Relaxed structures from a DFT study of Mo at the (11-24)[1-100] symmetric tilt grain boundary in hcp Ru

They can include metastable forms and reference structures, such as a clean host or a free molecule. Learned potentials proposed many of the starting structures, and made any amorphous part.

A slab (MoRu119, net moment 7.5 μB), relaxed in r2SCAN with the first 20 atoms held:
120
Lattice="4.6836 -6.8859 0 4.6836 6.8859 0 0 0 37.31" pbc="T T F"
Ru 4.282 -0.715 16.455
Ru 2.748 2.728 16.455
Ru 7.431 2.728 16.455
Ru 4.282 6.171 16.455
Ru 5.079 -5.176 17.073
Ru 1.951 -1.733 17.073
Ru 6.635 -1.733 17.073
Ru 5.079 1.71 17.073
Ru 4.288 -2.728 18.237
Ru 2.741 0.715 18.237
Ru 7.425 0.715 18.237
Ru 4.289 4.158 18.237
Ru 5.077 -5.18 19.399
Ru 1.953 -1.737 19.399
Ru 6.638 -1.737 19.399
Ru 5.076 1.706 19.399
Ru 4.279 -0.718 20.015
Ru 2.751 2.725 20.015
Ru 7.434 2.725 20.015
Ru 4.279 6.168 20.015
Ru 4.287 -1.722 6.493
Ru 2.743 1.72 6.493
Ru 7.427 1.72 6.493
Ru 4.287 5.163 6.493
Ru 5.059 -6.206 7.266
Ru 1.97 -2.763 7.266
Ru 6.654 -2.763 7.265
Ru 5.059 0.68 7.266
Ru 4.314 -3.807 7.983
Ru 2.715 -0.365 7.982
Ru 7.399 -0.365 7.982
Ru 4.314 3.079 7.983
Ru 5.087 -1.439 8.863
Ru 1.944 2.005 8.863
Ru 6.628 2.005 8.863
Ru 5.087 5.447 8.863
Ru 4.294 -5.95 9.701
Ru 2.736 -2.508 9.701
Ru 7.42 -2.508 9.701
Ru 4.294 0.936 9.701
Ru 5.073 -3.574 10.541
Ru 1.957 -0.13 10.541
Ru 6.641 -0.13 10.541
Ru 5.073 3.312 10.542
Ru 4.295 -1.191 11.364
Ru 2.735 2.251 11.364
Ru 7.418 2.251 11.365
Ru 4.295 5.694 11.364
Ru 5.087 -5.691 12.215
Ru 1.944 -2.248 12.215
Ru 6.628 -2.248 12.215
Ru 5.086 1.194 12.214
Ru 4.302 -3.312 13.053
Ru 2.728 0.131 13.053
Ru 7.412 0.131 13.053
Ru 4.302 3.574 13.053
Ru 5.075 -0.923 13.898
Ru 1.955 2.52 13.898
Ru 6.639 2.52 13.898
Ru 5.075 5.963 13.898
Ru 4.259 -5.429 14.676
Ru 2.771 -1.986 14.677
Ru 7.454 -1.987 14.677
Ru 4.259 1.457 14.676
Ru 5.048 -3.057 15.612
Ru 1.982 0.387 15.612
Ru 6.665 0.386 15.612
Ru 5.048 3.83 15.612
Ru 5.047 -3.054 20.854
Ru 1.984 0.389 20.854
Ru 6.667 0.388 20.852
Ru 5.045 3.832 20.855
Ru 4.259 -5.436 21.796
Ru 2.771 -1.997 21.798
Ru 7.455 -1.995 21.796
Ru 4.257 1.45 21.795
Ru 5.074 -0.931 22.577
Ru 1.956 2.51 22.575
Ru 6.639 2.509 22.578
Ru 5.075 5.954 22.578
Ru 4.303 -3.316 23.43
Ru 2.727 0.127 23.429
Ru 7.414 0.125 23.422
Ru 4.304 3.568 23.431
Ru 5.083 -5.683 24.237
Ru 1.946 -2.243 24.245
Ru 6.63 -2.24 24.244
Ru 5.081 1.206 24.242
Ru 4.297 -1.198 25.112
Ru 2.734 2.238 25.11
Ru 7.42 2.237 25.118
Ru 4.292 5.691 25.117
Ru 5.075 -3.574 25.94
Ru 1.95 -0.138 25.941
Ru 6.631 -0.129 25.933
Ru 5.073 3.309 25.938
Ru 4.305 -5.954 26.774
Ru 2.737 -2.513 26.767
Ru 7.417 -2.518 26.774
Ru 4.303 0.928 26.773
Ru 5.074 -1.449 27.611
Ru 1.951 2.002 27.609
Ru 6.628 2.013 27.609
Ru 5.085 5.434 27.607
Ru 4.287 -3.842 28.46
Ru 2.742 -0.39 28.459
Mo 7.424 -0.392 28.487
Ru 4.285 3.057 28.461
Ru 5.078 -6.186 29.316
Ru 6.637 -2.757 29.335
Ru 1.962 -2.747 29.324
Ru 5.039 0.683 29.319
Ru 4.311 -1.715 30.048
Ru 2.719 1.74 30.073
Ru 7.405 1.763 30.085
Ru 4.319 5.176 30.071
Ru 5.061 -4.139 30.835
Ru 1.966 -0.655 30.831
Ru 6.64 -0.643 30.829
Ru 5.083 2.747 30.821

A slab (MoRu119, net moment 6.4 μB), relaxed in r2SCAN with the first 20 atoms held:
120
Lattice="4.6836 -6.8859 0 4.6836 6.8859 0 0 0 37.31" pbc="T T F"
Ru 4.282 -0.715 16.455
Ru 2.748 2.728 16.455
Ru 7.431 2.728 16.455
Ru 4.282 6.171 16.455
Ru 5.079 -5.176 17.073
Ru 1.951 -1.733 17.073
Ru 6.635 -1.733 17.073
Ru 5.079 1.71 17.073
Ru 4.288 -2.728 18.237
Ru 2.741 0.715 18.237
Ru 7.425 0.715 18.237
Ru 4.289 4.158 18.237
Ru 5.077 -5.18 19.399
Ru 1.953 -1.737 19.399
Ru 6.638 -1.737 19.399
Ru 5.076 1.706 19.399
Ru 4.279 -0.718 20.015
Ru 2.751 2.725 20.015
Ru 7.434 2.725 20.015
Ru 4.279 6.168 20.015
Ru 4.302 -1.657 6.492
Ru 2.781 1.692 6.461
Ru 7.394 1.7 6.466
Ru 4.307 5.176 6.488
Mo 5.091 0.734 7.176
Ru 5.046 -6.211 7.277
Ru 1.952 -2.793 7.26
Ru 6.662 -2.754 7.268
Ru 4.305 -3.796 7.99
Ru 2.672 -0.377 7.973
Ru 7.416 -0.377 8.009
Ru 4.298 3.087 7.992
Ru 1.959 2.001 8.839
Ru 5.103 -1.459 8.872
Ru 6.639 2.008 8.871
Ru 5.094 5.455 8.871
Ru 4.297 -5.94 9.707
Ru 2.736 -2.497 9.697
Ru 7.416 -2.508 9.712
Ru 4.293 0.918 9.665
Ru 5.076 -3.575 10.537
Ru 1.962 -0.127 10.539
Ru 6.641 -0.131 10.535
Ru 5.074 3.302 10.539
Ru 4.298 -1.186 11.362
Ru 2.735 2.257 11.366
Ru 7.415 2.251 11.376
Ru 4.297 5.696 11.365
Ru 5.09 -5.689 12.214
Ru 1.948 -2.244 12.212
Ru 6.629 -2.249 12.215
Ru 5.087 1.199 12.218
Ru 4.303 3.57 13.049
Ru 4.303 -3.311 13.054
Ru 2.728 0.135 13.051
Ru 7.412 0.131 13.051
Ru 5.075 -0.922 13.899
Ru 1.956 2.522 13.901
Ru 6.639 2.519 13.895
Ru 5.075 5.958 13.893
Ru 4.263 -5.429 14.677
Ru 2.77 -1.987 14.675
Ru 7.456 -1.987 14.675
Ru 4.26 1.457 14.679
Ru 5.048 -3.056 15.61
Ru 1.982 0.387 15.611
Ru 6.667 0.386 15.611
Ru 5.048 3.829 15.611
Ru 5.046 -3.054 20.855
Ru 1.984 0.388 20.855
Ru 6.667 0.389 20.855
Ru 5.046 3.832 20.855
Ru 4.259 -5.437 21.796
Ru 2.771 -1.994 21.796
Ru 7.455 -1.994 21.796
Ru 4.259 1.449 21.796
Ru 5.075 -0.932 22.577
Ru 1.956 2.512 22.577
Ru 6.639 2.512 22.577
Ru 5.075 5.954 22.577
Ru 4.304 -3.317 23.426
Ru 2.726 0.126 23.426
Ru 7.41 0.126 23.426
Ru 4.304 3.569 23.427
Ru 5.084 -5.683 24.243
Ru 1.946 -2.24 24.243
Ru 6.63 -2.24 24.243
Ru 5.084 1.203 24.243
Ru 4.295 -1.198 25.111
Ru 2.736 2.245 25.111
Ru 7.42 2.245 25.111
Ru 4.295 5.688 25.111
Ru 5.077 -3.579 25.938
Ru 1.952 -0.136 25.938
Ru 6.636 -0.136 25.939
Ru 5.077 3.307 25.938
Ru 4.3 -5.955 26.77
Ru 2.729 -2.512 26.77
Ru 7.413 -2.512 26.77
Ru 4.3 0.931 26.77
Ru 5.08 -1.442 27.603
Ru 1.95 2.002 27.603
Ru 6.634 2.002 27.603
Ru 5.08 5.444 27.603
Ru 4.288 -3.831 28.452
Ru 2.743 -0.389 28.452
Ru 7.426 -0.389 28.452
Ru 4.287 3.055 28.452
Ru 5.058 -6.191 29.32
Ru 1.971 -2.748 29.319
Ru 6.654 -2.748 29.319
Ru 5.058 0.695 29.32
Ru 4.313 -1.701 30.047
Ru 2.717 1.742 30.047
Ru 7.4 1.742 30.047
Ru 4.313 5.185 30.047
Ru 5.083 -4.108 30.817
Ru 1.948 -0.663 30.817
Ru 6.632 -0.663 30.817
Ru 5.083 2.778 30.817
